Relaxed structures from a DFT study of the reaction Si2H6(g) → SiH3* + SiH3* (dissociative adsorption; the two halves go to facing atoms of two dimer rows) at whichever two nearby dimer atoms give the lowest path (bare Si and bare Si) on clean Si(001)-2×1, strained by −3.0% in its plane

They can include metastable forms and reference structures, such as a clean host or a free molecule. Learned potentials proposed many of the starting structures, and made any amorphous part.

A slab (H38Si114), relaxed in r2SCAN+rVV10 with the first 64 atoms held:
152
Lattice="14.9135 0 0 0 14.9135 0 0 0 27.5" pbc="T T F"
H 1.864 0.753 6
H 5.593 0.753 6
H 9.321 0.753 6
H 13.049 0.753 6
H 1.864 2.975 6
H 5.593 2.975 6
H 9.321 2.975 6
H 13.049 2.975 6
H 1.864 4.482 6
H 5.593 4.482 6
H 9.321 4.482 6
H 13.049 4.482 6
H 1.864 6.704 6
H 5.593 6.704 6
H 9.321 6.704 6
H 13.049 6.704 6
H 1.864 8.21 6
H 5.593 8.21 6
H 9.321 8.21 6
H 13.049 8.21 6
H 1.864 10.432 6
H 5.593 10.432 6
H 9.321 10.432 6
H 13.049 10.432 6
H 1.864 11.938 6
H 5.593 11.938 6
H 9.321 11.938 6
H 13.049 11.938 6
H 1.864 14.16 6
H 5.593 14.16 6
H 9.321 14.16 6
H 13.049 14.16 6
Si 1.864 1.864 6.993
Si 5.593 1.864 6.993
Si 9.321 1.864 6.993
Si 13.049 1.864 6.993
Si 1.864 5.593 6.993
Si 5.593 5.593 6.993
Si 9.321 5.593 6.993
Si 13.049 5.593 6.993
Si 1.864 9.321 6.993
Si 5.593 9.321 6.993
Si 9.321 9.321 6.993
Si 13.049 9.321 6.993
Si 1.864 13.049 6.993
Si 5.593 13.049 6.993
Si 9.321 13.049 6.993
Si 13.049 13.049 6.993
Si 0 1.864 8.38
Si 3.728 1.864 8.38
Si 7.457 1.864 8.38
Si 11.185 1.864 8.38
Si 0 5.593 8.38
Si 3.728 5.593 8.38
Si 7.457 5.593 8.38
Si 11.185 5.593 8.38
Si 0 9.321 8.38
Si 3.728 9.321 8.38
Si 7.457 9.321 8.38
Si 11.185 9.321 8.38
Si 0 13.049 8.38
Si 3.728 13.049 8.38
Si 7.457 13.049 8.38
Si 11.185 13.049 8.38
Si 3.746 0 9.766
Si 7.394 0 9.77
Si 11.203 0 9.767
Si 14.854 0 9.772
Si 3.786 3.728 9.771
Si 7.437 3.728 9.765
Si 11.248 3.728 9.769
Si 14.894 3.726 9.764
Si 3.747 7.457 9.764
Si 7.395 7.457 9.769
Si 11.206 7.458 9.764
Si 14.852 7.458 9.767
Si 3.787 11.184 9.772
Si 7.437 11.185 9.767
Si 11.248 11.185 9.771
Si 14.897 11.186 9.766
Si 1.843 0.001 11.07
Si 9.297 0.001 11.066
Si 1.881 3.726 11.067
Si 9.344 3.728 11.061
Si 1.841 7.458 11.06
Si 9.301 7.46 11.059
Si 1.885 11.182 11.071
Si 9.344 11.186 11.066
Si 5.561 0.001 11.247
Si 13.019 -0.001 11.247
Si 5.621 3.728 11.245
Si 13.081 3.727 11.245
Si 5.563 7.458 11.244
Si 13.02 7.457 11.244
Si 5.62 11.184 11.248
Si 13.082 11.184 11.246
Si 1.865 1.865 12.435
Si 9.321 1.867 12.428
Si 1.859 5.593 12.417
Si 9.33 5.596 12.419
Si 1.868 9.317 12.429
Si 9.324 9.32 12.427
Si 1.867 13.048 12.431
Si 9.321 13.05 12.429
Si 5.59 1.865 12.679
Si 13.051 1.863 12.678
Si 5.589 5.593 12.671
Si 13.06 5.592 12.671
Si 5.587 9.32 12.68
Si 13.062 9.32 12.676
Si 5.591 13.05 12.678
Si 13.053 13.049 12.677
Si 3.622 5.487 13.946
Si 0.086 1.743 13.985
Si 7.543 1.748 13.979
Si 3.643 1.987 13.989
Si 11.097 1.984 13.98
Si 11.107 5.471 13.97
Si 0.094 5.723 13.976
Si 7.549 5.71 13.957
Si 0.096 9.184 13.983
Si 7.543 9.207 13.974
Si 3.627 9.426 13.971
Si 11.106 9.444 13.974
Si 3.642 12.933 13.984
Si 11.1 12.935 13.978
Si 0.091 13.161 13.982
Si 7.543 13.169 13.98
Si 2.741 0.003 14.73
Si 10.196 0.002 14.724
Si 0.979 3.733 14.713
Si 8.445 3.731 14.721
Si 10.217 7.457 14.712
Si 0.989 11.173 14.719
Si 8.447 11.187 14.721
Si 2.818 7.451 14.879
Si 7.991 0.002 15.515
Si 10.65 3.734 15.515
Si 3.185 3.752 15.497
Si 0.522 7.45 15.545
Si 8.01 7.451 15.489
Si 3.193 11.176 15.505
Si 10.651 11.186 15.512
Si 0.537 14.909 15.518
H 3.557 7.226 16.497
H 6.211 4.949 16.685
H 5.353 8.733 17.032
Si 4.614 7.573 17.577
Si 5.841 5.614 17.958
H 7.058 5.984 18.723
H 3.772 7.986 18.726
H 4.993 4.707 18.771

A slab (H38Si114), relaxed in r2SCAN+rVV10 with the first 64 atoms held:
152
Lattice="14.9135 0 0 0 14.9135 0 0 0 27.5" pbc="T T F"
H 1.864 0.753 6
H 5.593 0.753 6
H 9.321 0.753 6
H 13.049 0.753 6
H 1.864 2.975 6
H 5.593 2.975 6
H 9.321 2.975 6
H 13.049 2.975 6
H 1.864 4.482 6
H 5.593 4.482 6
H 9.321 4.482 6
H 13.049 4.482 6
H 1.864 6.704 6
H 5.593 6.704 6
H 9.321 6.704 6
H 13.049 6.704 6
H 1.864 8.21 6
H 5.593 8.21 6
H 9.321 8.21 6
H 13.049 8.21 6
H 1.864 10.432 6
H 5.593 10.432 6
H 9.321 10.432 6
H 13.049 10.432 6
H 1.864 11.938 6
H 5.593 11.938 6
H 9.321 11.938 6
H 13.049 11.938 6
H 1.864 14.16 6
H 5.593 14.16 6
H 9.321 14.16 6
H 13.049 14.16 6
Si 1.864 1.864 6.993
Si 5.593 1.864 6.993
Si 9.321 1.864 6.993
Si 13.049 1.864 6.993
Si 1.864 5.593 6.993
Si 5.593 5.593 6.993
Si 9.321 5.593 6.993
Si 13.049 5.593 6.993
Si 1.864 9.321 6.993
Si 5.593 9.321 6.993
Si 9.321 9.321 6.993
Si 13.049 9.321 6.993
Si 1.864 13.049 6.993
Si 5.593 13.049 6.993
Si 9.321 13.049 6.993
Si 13.049 13.049 6.993
Si 0 1.864 8.38
Si 3.728 1.864 8.38
Si 7.457 1.864 8.38
Si 11.185 1.864 8.38
Si 0 5.593 8.38
Si 3.728 5.593 8.38
Si 7.457 5.593 8.38
Si 11.185 5.593 8.38
Si 0 9.321 8.38
Si 3.728 9.321 8.38
Si 7.457 9.321 8.38
Si 11.185 9.321 8.38
Si 0 13.049 8.38
Si 3.728 13.049 8.38
Si 7.457 13.049 8.38
Si 11.185 13.049 8.38
Si 3.747 0 9.765
Si 7.397 0 9.77
Si 14.85 -0.001 9.77
Si 3.792 3.729 9.768
Si 7.44 3.73 9.766
Si 11.249 3.728 9.768
Si 14.894 3.729 9.766
Si 3.749 7.456 9.765
Si 7.399 7.456 9.771
Si 11.207 7.457 9.764
Si 14.851 7.456 9.771
Si 3.789 11.186 9.768
Si 7.439 11.186 9.766
Si 11.245 11.186 9.771
Si 14.893 11.185 9.766
Si 11.203 14.912 9.765
Si 1.84 -0.001 11.063
Si 9.3 0.001 11.067
Si 1.889 3.729 11.062
Si 9.347 3.733 11.061
Si 1.843 7.456 11.063
Si 9.305 7.454 11.065
Si 1.885 11.186 11.062
Si 9.342 11.19 11.067
Si 5.563 0.001 11.245
Si 13.017 -0.001 11.246
Si 5.622 3.73 11.244
Si 13.079 3.727 11.246
Si 5.564 7.455 11.246
Si 13.019 7.453 11.247
Si 5.621 11.188 11.243
Si 13.078 11.185 11.247
Si 1.864 1.865 12.425
Si 9.321 1.868 12.418
Si 1.869 5.592 12.428
Si 9.329 5.595 12.428
Si 1.862 9.321 12.425
Si 9.32 9.321 12.423
Si 1.862 13.049 12.426
Si 9.316 13.052 12.436
Si 5.593 1.867 12.674
Si 13.04 1.862 12.675
Si 5.597 5.592 12.677
Si 13.041 5.589 12.679
Si 5.587 9.324 12.669
Si 13.047 9.319 12.675
Si 13.044 13.048 12.679
Si 5.591 13.051 12.675
Si 0.083 1.74 13.972
Si 7.558 1.76 13.95
Si 3.642 1.979 13.974
Si 11.087 1.985 13.974
Si 3.646 5.472 13.98
Si 11.096 5.451 13.992
Si 0.087 5.709 13.971
Si 7.563 5.706 13.954
Si 0.086 9.2 13.976
Si 7.538 9.216 13.966
Si 3.638 9.44 13.974
Si 11.094 9.433 13.975
Si 3.64 12.928 13.976
Si 11.094 12.929 13.987
Si 0.085 13.165 13.977
Si 7.536 13.177 13.987
Si 10.186 0.001 14.716
Si 0.981 3.723 14.715
Si 10.201 7.444 14.713
Si 2.74 7.455 14.718
Si 0.989 11.182 14.72
Si 8.441 11.194 14.722
Si 2.739 14.911 14.72
Si 8.356 3.731 14.883
Si 7.981 0.024 15.502
Si 3.185 3.723 15.509
Si 10.652 3.71 15.542
Si 0.536 7.453 15.51
Si 7.989 7.464 15.485
Si 3.192 11.183 15.514
Si 10.644 11.177 15.514
Si 0.535 14.912 15.511
H 7.527 3.539 16.445
H 5.875 5.231 16.908
Si 6.911 4.416 17.577
H 9.768 5.843 17.774
H 6.285 3.351 18.399
Si 8.635 5.56 18.679
H 8.064 6.815 19.225
H 9.092 4.689 19.792

A slab (H38Si114), relaxed in r2SCAN+rVV10 with the first 64 atoms held:
152
Lattice="14.9135 0 0 0 14.9135 0 0 0 27.5" pbc="T T F"
H 1.864 0.753 6
H 5.593 0.753 6
H 9.321 0.753 6
H 13.049 0.753 6
H 1.864 2.975 6
H 5.593 2.975 6
H 9.321 2.975 6
H 13.049 2.975 6
H 1.864 4.482 6
H 5.593 4.482 6
H 9.321 4.482 6
H 13.049 4.482 6
H 1.864 6.704 6
H 5.593 6.704 6
H 9.321 6.704 6
H 13.049 6.704 6
H 1.864 8.21 6
H 5.593 8.21 6
H 9.321 8.21 6
H 13.049 8.21 6
H 1.864 10.432 6
H 5.593 10.432 6
H 9.321 10.432 6
H 13.049 10.432 6
H 1.864 11.938 6
H 5.593 11.938 6
H 9.321 11.938 6
H 13.049 11.938 6
H 1.864 14.16 6
H 5.593 14.16 6
H 9.321 14.16 6
H 13.049 14.16 6
Si 1.864 1.864 6.993
Si 5.593 1.864 6.993
Si 9.321 1.864 6.993
Si 13.049 1.864 6.993
Si 1.864 5.593 6.993
Si 5.593 5.593 6.993
Si 9.321 5.593 6.993
Si 13.049 5.593 6.993
Si 1.864 9.321 6.993
Si 5.593 9.321 6.993
Si 9.321 9.321 6.993
Si 13.049 9.321 6.993
Si 1.864 13.049 6.993
Si 5.593 13.049 6.993
Si 9.321 13.049 6.993
Si 13.049 13.049 6.993
Si 0 1.864 8.38
Si 3.728 1.864 8.38
Si 7.457 1.864 8.38
Si 11.185 1.864 8.38
Si 0 5.593 8.38
Si 3.728 5.593 8.38
Si 7.457 5.593 8.38
Si 11.185 5.593 8.38
Si 0 9.321 8.38
Si 3.728 9.321 8.38
Si 7.457 9.321 8.38
Si 11.185 9.321 8.38
Si 0 13.049 8.38
Si 3.728 13.049 8.38
Si 7.457 13.049 8.38
Si 11.185 13.049 8.38
Si 3.747 0 9.766
Si 7.396 0.001 9.769
Si 11.206 0 9.765
Si 14.854 0.001 9.77
Si 3.788 3.728 9.77
Si 7.439 3.728 9.765
Si 11.249 3.728 9.77
Si 14.894 3.727 9.764
Si 3.746 7.458 9.765
Si 7.394 7.458 9.769
Si 11.203 7.457 9.766
Si 14.85 7.458 9.767
Si 3.787 11.184 9.772
Si 7.437 11.185 9.766
Si 11.249 11.184 9.77
Si 14.895 11.186 9.765
Si 1.843 0 11.066
Si 9.3 0.001 11.061
Si 1.883 3.725 11.064
Si 9.345 3.73 11.064
Si 1.839 7.461 11.059
Si 9.297 7.458 11.063
Si 1.882 11.181 11.068
Si 9.344 11.184 11.062
Si 5.563 0.001 11.245
Si 13.021 0 11.246
Si 5.623 3.728 11.244
Si 13.081 3.727 11.247
Si 5.563 7.46 11.245
Si 13.019 7.456 11.245
Si 5.621 11.184 11.247
Si 13.081 11.181 11.248
Si 1.867 1.863 12.432
Si 9.324 1.864 12.426
Si 1.859 5.593 12.413
Si 9.324 5.594 12.428
Si 1.861 9.319 12.43
Si 9.32 9.321 12.428
Si 1.866 13.048 12.426
Si 9.327 13.05 12.424
Si 5.594 1.865 12.677
Si 13.055 1.863 12.678
Si 5.593 5.594 12.671
Si 13.057 5.592 12.674
Si 5.588 9.322 12.681
Si 13.057 9.316 12.679
Si 13.054 13.048 12.674
Si 5.596 13.051 12.674
Si 3.624 5.484 13.939
Si 0.091 1.74 13.985
Si 7.547 1.744 13.976
Si 3.646 1.99 13.984
Si 11.101 1.984 13.976
Si 11.104 5.478 13.976
Si 0.097 5.712 13.972
Si 7.543 5.709 13.975
Si 0.091 9.179 13.989
Si 7.542 9.202 13.979
Si 3.625 9.436 13.963
Si 11.1 9.44 13.974
Si 3.644 12.939 13.974
Si 11.103 12.933 13.976
Si 0.091 13.16 13.975
Si 7.55 13.169 13.971
Si 2.742 0.006 14.723
Si 10.198 0.002 14.719
Si 0.996 3.727 14.712
Si 8.451 3.727 14.717
Si 10.199 7.459 14.722
Si 0.982 11.171 14.715
Si 8.45 11.185 14.718
Si 2.832 7.454 14.872
Si 10.653 3.731 15.511
Si 3.201 3.753 15.497
Si 0.536 7.438 15.536
Si 7.992 7.453 15.513
Si 3.187 11.189 15.497
Si 10.653 11.186 15.511
Si 0.539 14.904 15.516
Si 7.995 14.911 15.513
H 3.723 7.21 16.394
H 5.093 8.973 17.284
Si 4.123 7.94 17.708
H 1.414 9.625 17.972
H 4.806 6.836 18.425
Si 2.204 8.698 18.81
H 1.401 7.52 19.21
H 2.69 9.406 20.025

A slab (H40Si114), relaxed in r2SCAN+rVV10 with the first 64 atoms held:
154
Lattice="14.9135 0 0 0 14.9135 0 0 0 27.5" pbc="T T F"
H 1.864 0.753 6
H 5.593 0.753 6
H 9.321 0.753 6
H 13.049 0.753 6
H 1.864 2.975 6
H 5.593 2.975 6
H 9.321 2.975 6
H 13.049 2.975 6
H 1.864 4.482 6
H 5.593 4.482 6
H 9.321 4.482 6
H 13.049 4.482 6
H 1.864 6.704 6
H 5.593 6.704 6
H 9.321 6.704 6
H 13.049 6.704 6
H 1.864 8.21 6
H 5.593 8.21 6
H 9.321 8.21 6
H 13.049 8.21 6
H 1.864 10.432 6
H 5.593 10.432 6
H 9.321 10.432 6
H 13.049 10.432 6
H 1.864 11.938 6
H 5.593 11.938 6
H 9.321 11.938 6
H 13.049 11.938 6
H 1.864 14.16 6
H 5.593 14.16 6
H 9.321 14.16 6
H 13.049 14.16 6
Si 1.864 1.864 6.993
Si 5.593 1.864 6.993
Si 9.321 1.864 6.993
Si 13.049 1.864 6.993
Si 1.864 5.593 6.993
Si 5.593 5.593 6.993
Si 9.321 5.593 6.993
Si 13.049 5.593 6.993
Si 1.864 9.321 6.993
Si 5.593 9.321 6.993
Si 9.321 9.321 6.993
Si 13.049 9.321 6.993
Si 1.864 13.049 6.993
Si 5.593 13.049 6.993
Si 9.321 13.049 6.993
Si 13.049 13.049 6.993
Si 0 1.864 8.38
Si 3.728 1.864 8.38
Si 7.457 1.864 8.38
Si 11.185 1.864 8.38
Si 0 5.593 8.38
Si 3.728 5.593 8.38
Si 7.457 5.593 8.38
Si 11.185 5.593 8.38
Si 0 9.321 8.38
Si 3.728 9.321 8.38
Si 7.457 9.321 8.38
Si 11.185 9.321 8.38
Si 0 13.049 8.38
Si 3.728 13.049 8.38
Si 7.457 13.049 8.38
Si 11.185 13.049 8.38
Si 3.745 0 9.772
Si 7.394 0 9.771
Si 11.202 -0.001 9.772
Si 14.852 0 9.771
Si 3.78 3.728 9.772
Si 7.431 3.728 9.767
Si 11.228 3.728 9.772
Si 14.889 3.725 9.761
Si 3.763 7.456 9.761
Si 7.4 7.457 9.766
Si 11.216 7.455 9.76
Si 14.86 7.458 9.764
Si 3.783 11.187 9.772
Si 7.436 11.186 9.768
Si 11.242 11.19 9.765
Si 14.903 11.186 9.767
Si 1.855 7.459 11.047
Si 9.308 7.453 11.048
Si 9.293 0 11.071
Si 1.873 3.726 11.068
Si 9.326 3.741 11.08
Si 1.888 11.174 11.083
Si 9.342 11.19 11.066
Si 1.837 14.908 11.072
Si 5.615 3.728 11.246
Si 13.069 3.716 11.23
Si 5.577 7.458 11.25
Si 13.034 7.456 11.24
Si 5.617 11.187 11.247
Si 13.078 11.196 11.23
Si 5.566 -0.001 11.253
Si 13.023 -0.001 11.251
Si 1.862 1.863 12.435
Si 9.32 1.868 12.433
Si 1.891 5.601 12.402
Si 9.339 5.611 12.433
Si 1.922 9.299 12.429
Si 9.379 9.315 12.398
Si 1.868 13.044 12.442
Si 9.326 13.05 12.441
Si 13.026 5.575 12.649
Si 13.039 9.337 12.648
Si 5.599 1.866 12.683
Si 13.054 1.864 12.68
Si 5.572 5.59 12.678
Si 5.577 9.326 12.678
Si 5.601 13.048 12.686
Si 13.059 13.047 12.681
Si 0.083 5.621 13.904
Si 0.095 9.293 13.906
Si 7.577 9.293 13.895
Si 0.087 1.739 13.996
Si 7.549 1.75 13.993
Si 3.644 1.97 13.979
Si 11.1 1.974 13.978
Si 3.609 5.518 13.962
Si 11.087 5.512 13.964
Si 7.537 5.648 13.962
Si 3.638 9.378 14.009
Si 11.101 9.4 13.959
Si 3.649 12.932 13.991
Si 11.11 12.935 13.987
Si 0.091 13.172 14.001
Si 7.548 13.18 14.003
Si 1.043 3.694 14.731
Si 8.501 3.705 14.746
Si 1.049 11.218 14.74
Si 8.515 11.227 14.729
Si 2.737 14.908 14.733
Si 10.198 14.91 14.731
Si 10.618 7.457 15.148
Si 3.116 7.433 15.207
Si 0.728 7.456 15.188
Si 8.229 7.489 15.23
Si 0.534 0.001 15.531
Si 7.996 0.01 15.53
Si 3.241 3.74 15.49
Si 10.703 3.741 15.496
Si 3.245 11.17 15.513
Si 10.713 11.166 15.498
H 0.118 7.456 16.548
H 11.156 7.462 16.542
Si 7.567 7.918 17.431
Si 3.657 7.114 17.466
H 6.273 8.645 17.457
H 4.929 6.364 17.611
H 8.615 8.822 17.974
H 2.568 6.302 18.068
H 3.751 8.402 18.199
H 7.489 6.697 18.27

A slab (H38Si114), relaxed in r2SCAN+rVV10 with the first 64 atoms held:
152
Lattice="14.9135 0 0 0 14.9135 0 0 0 27.5" pbc="T T F"
H 1.864 0.753 6
H 5.593 0.753 6
H 9.321 0.753 6
H 13.049 0.753 6
H 1.864 2.975 6
H 5.593 2.975 6
H 9.321 2.975 6
H 13.049 2.975 6
H 1.864 4.482 6
H 5.593 4.482 6
H 9.321 4.482 6
H 13.049 4.482 6
H 1.864 6.704 6
H 5.593 6.704 6
H 9.321 6.704 6
H 13.049 6.704 6
H 1.864 8.21 6
H 5.593 8.21 6
H 9.321 8.21 6
H 13.049 8.21 6
H 1.864 10.432 6
H 5.593 10.432 6
H 9.321 10.432 6
H 13.049 10.432 6
H 1.864 11.938 6
H 5.593 11.938 6
H 9.321 11.938 6
H 13.049 11.938 6
H 1.864 14.16 6
H 5.593 14.16 6
H 9.321 14.16 6
H 13.049 14.16 6
Si 1.864 1.864 6.993
Si 5.593 1.864 6.993
Si 9.321 1.864 6.993
Si 13.049 1.864 6.993
Si 1.864 5.593 6.993
Si 5.593 5.593 6.993
Si 9.321 5.593 6.993
Si 13.049 5.593 6.993
Si 1.864 9.321 6.993
Si 5.593 9.321 6.993
Si 9.321 9.321 6.993
Si 13.049 9.321 6.993
Si 1.864 13.049 6.993
Si 5.593 13.049 6.993
Si 9.321 13.049 6.993
Si 13.049 13.049 6.993
Si 0 1.864 8.38
Si 3.728 1.864 8.38
Si 7.457 1.864 8.38
Si 11.185 1.864 8.38
Si 0 5.593 8.38
Si 3.728 5.593 8.38
Si 7.457 5.593 8.38
Si 11.185 5.593 8.38
Si 0 9.321 8.38
Si 3.728 9.321 8.38
Si 7.457 9.321 8.38
Si 11.185 9.321 8.38
Si 0 13.049 8.38
Si 3.728 13.049 8.38
Si 7.457 13.049 8.38
Si 11.185 13.049 8.38
Si 3.748 0 9.77
Si 7.395 -0.001 9.77
Si 11.202 -0.001 9.771
Si 14.853 -0.001 9.77
Si 3.78 3.728 9.77
Si 7.431 3.728 9.764
Si 11.226 3.728 9.772
Si 14.89 3.726 9.761
Si 3.757 7.456 9.767
Si 7.403 7.457 9.771
Si 11.214 7.455 9.761
Si 14.861 7.458 9.766
Si 3.783 11.187 9.77
Si 7.435 11.187 9.766
Si 11.24 11.19 9.765
Si 14.904 11.185 9.767
Si 9.294 0 11.07
Si 1.875 3.727 11.067
Si 9.324 3.741 11.08
Si 1.85 7.458 11.061
Si 9.312 7.453 11.058
Si 1.889 11.173 11.083
Si 9.34 11.191 11.066
Si 1.84 14.909 11.068
Si 13.023 -0.001 11.25
Si 5.615 3.726 11.242
Si 13.069 3.713 11.228
Si 13.032 7.456 11.239
Si 5.616 11.19 11.242
Si 13.078 11.199 11.228
Si 5.567 0 11.251
Si 5.576 7.458 11.251
Si 1.864 1.861 12.43
Si 9.319 1.868 12.429
Si 1.892 5.596 12.414
Si 9.337 5.609 12.443
Si 1.924 9.302 12.443
Si 9.377 9.318 12.403
Si 1.871 13.046 12.437
Si 9.324 13.05 12.44
Si 13.023 5.573 12.644
Si 13.035 9.338 12.643
Si 5.598 1.866 12.68
Si 13.054 1.863 12.679
Si 5.573 5.585 12.675
Si 5.577 9.332 12.674
Si 5.601 13.049 12.683
Si 13.059 13.048 12.681
Si 0.069 5.612 13.914
Si 0.08 9.303 13.915
Si 7.572 9.298 13.895
Si 0.091 1.737 13.988
Si 7.549 1.752 13.99
Si 3.644 1.971 13.976
Si 11.098 1.971 13.973
Si 3.617 5.51 13.965
Si 11.095 5.492 13.968
Si 7.531 5.647 13.966
Si 3.648 9.383 14.015
Si 11.107 9.415 13.962
Si 3.651 12.931 13.988
Si 11.109 12.934 13.985
Si 0.095 13.174 13.994
Si 7.547 13.182 14.002
Si 1.042 3.692 14.731
Si 8.5 3.705 14.744
Si 1.051 11.221 14.739
Si 8.513 11.23 14.729
Si 2.739 14.908 14.729
Si 10.196 14.908 14.727
Si 0.758 7.457 15.129
Si 10.6 7.456 15.091
Si 3.141 7.431 15.207
Si 8.226 7.491 15.226
Si 0.537 0.001 15.527
Si 7.995 0.012 15.529
Si 3.242 3.734 15.494
Si 10.701 3.728 15.502
Si 3.247 11.175 15.516
Si 10.71 11.173 15.505
Si 7.547 7.938 17.417
H 6.238 8.639 17.416
Si 3.64 7.111 17.477
H 4.91 6.361 17.645
H 8.571 8.875 17.95
H 2.539 6.299 18.055
H 3.72 8.4 18.207
H 7.485 6.732 18.279

A slab (H38Si114), relaxed in r2SCAN+rVV10 with the first 64 atoms held:
152
Lattice="14.9135 0 0 0 14.9135 0 0 0 27.5" pbc="T T F"
H 1.864 0.753 6
H 5.593 0.753 6
H 9.321 0.753 6
H 13.049 0.753 6
H 1.864 2.975 6
H 5.593 2.975 6
H 9.321 2.975 6
H 13.049 2.975 6
H 1.864 4.482 6
H 5.593 4.482 6
H 9.321 4.482 6
H 13.049 4.482 6
H 1.864 6.704 6
H 5.593 6.704 6
H 9.321 6.704 6
H 13.049 6.704 6
H 1.864 8.21 6
H 5.593 8.21 6
H 9.321 8.21 6
H 13.049 8.21 6
H 1.864 10.432 6
H 5.593 10.432 6
H 9.321 10.432 6
H 13.049 10.432 6
H 1.864 11.938 6
H 5.593 11.938 6
H 9.321 11.938 6
H 13.049 11.938 6
H 1.864 14.16 6
H 5.593 14.16 6
H 9.321 14.16 6
H 13.049 14.16 6
Si 1.864 1.864 6.993
Si 5.593 1.864 6.993
Si 9.321 1.864 6.993
Si 13.049 1.864 6.993
Si 1.864 5.593 6.993
Si 5.593 5.593 6.993
Si 9.321 5.593 6.993
Si 13.049 5.593 6.993
Si 1.864 9.321 6.993
Si 5.593 9.321 6.993
Si 9.321 9.321 6.993
Si 13.049 9.321 6.993
Si 1.864 13.049 6.993
Si 5.593 13.049 6.993
Si 9.321 13.049 6.993
Si 13.049 13.049 6.993
Si 0 1.864 8.38
Si 3.728 1.864 8.38
Si 7.457 1.864 8.38
Si 11.185 1.864 8.38
Si 0 5.593 8.38
Si 3.728 5.593 8.38
Si 7.457 5.593 8.38
Si 11.185 5.593 8.38
Si 0 9.321 8.38
Si 3.728 9.321 8.38
Si 7.457 9.321 8.38
Si 11.185 9.321 8.38
Si 0 13.049 8.38
Si 3.728 13.049 8.38
Si 7.457 13.049 8.38
Si 11.185 13.049 8.38
Si 3.749 0 9.769
Si 7.394 0 9.77
Si 11.2 0 9.769
Si 14.851 0 9.769
Si 3.786 3.726 9.766
Si 7.442 3.728 9.765
Si 11.244 3.728 9.773
Si 14.889 3.729 9.767
Si 3.745 7.457 9.765
Si 7.4 7.457 9.763
Si 11.219 7.457 9.76
Si 14.852 7.457 9.771
Si 3.785 11.187 9.766
Si 7.44 11.187 9.764
Si 11.244 11.185 9.773
Si 14.89 11.185 9.767
Si 9.309 7.456 11.043
Si 1.841 0 11.064
Si 9.294 -0.001 11.07
Si 1.884 3.728 11.061
Si 9.341 3.733 11.074
Si 1.841 7.457 11.067
Si 1.883 11.185 11.062
Si 9.34 11.185 11.071
Si 13.019 0 11.247
Si 5.62 3.718 11.234
Si 5.568 7.457 11.236
Si 5.619 11.195 11.234
Si 5.566 0 11.252
Si 13.076 3.733 11.252
Si 13.026 7.456 11.255
Si 13.076 11.18 11.252
Si 1.866 1.866 12.426
Si 9.321 1.865 12.435
Si 1.867 5.59 12.428
Si 9.366 5.607 12.413
Si 1.864 9.323 12.43
Si 9.363 9.309 12.405
Si 1.866 13.049 12.426
Si 9.322 13.049 12.438
Si 5.598 1.866 12.683
Si 13.052 1.863 12.677
Si 5.58 5.584 12.652
Si 13.043 5.592 12.69
Si 5.578 9.329 12.652
Si 13.042 9.32 12.69
Si 5.598 13.048 12.682
Si 13.052 13.049 12.676
Si 7.553 5.628 13.907
Si 7.554 9.284 13.902
Si 0.091 1.745 13.979
Si 7.547 1.738 13.995
Si 3.643 1.985 13.978
Si 11.101 1.976 13.981
Si 3.646 5.469 13.974
Si 11.081 5.532 13.985
Si 0.091 5.707 13.978
Si 0.088 9.2 13.982
Si 3.644 9.448 13.976
Si 11.076 9.384 13.975
Si 3.642 12.931 13.977
Si 11.103 12.939 13.984
Si 0.091 13.163 13.978
Si 7.545 13.173 13.997
Si 2.739 0.001 14.719
Si 10.194 0 14.732
Si 0.999 3.727 14.721
Si 8.501 3.694 14.735
Si 2.758 7.458 14.714
Si 0.996 11.181 14.723
Si 8.5 11.216 14.734
Si 8.18 7.457 15.213
Si 10.576 7.461 15.209
Si 7.99 0 15.531
Si 3.203 3.729 15.518
Si 10.696 3.742 15.495
Si 0.56 7.452 15.509
Si 3.201 11.188 15.519
Si 10.697 11.168 15.493
Si 0.537 14.911 15.513
H 5.564 7.443 16.931
Si 7.02 7.484 17.24
Si 11.318 7.52 17.429
H 12.781 7.773 17.483
H 7.317 8.729 17.994
H 11.016 6.226 18.093
H 7.369 6.302 18.07
H 10.605 8.604 18.152
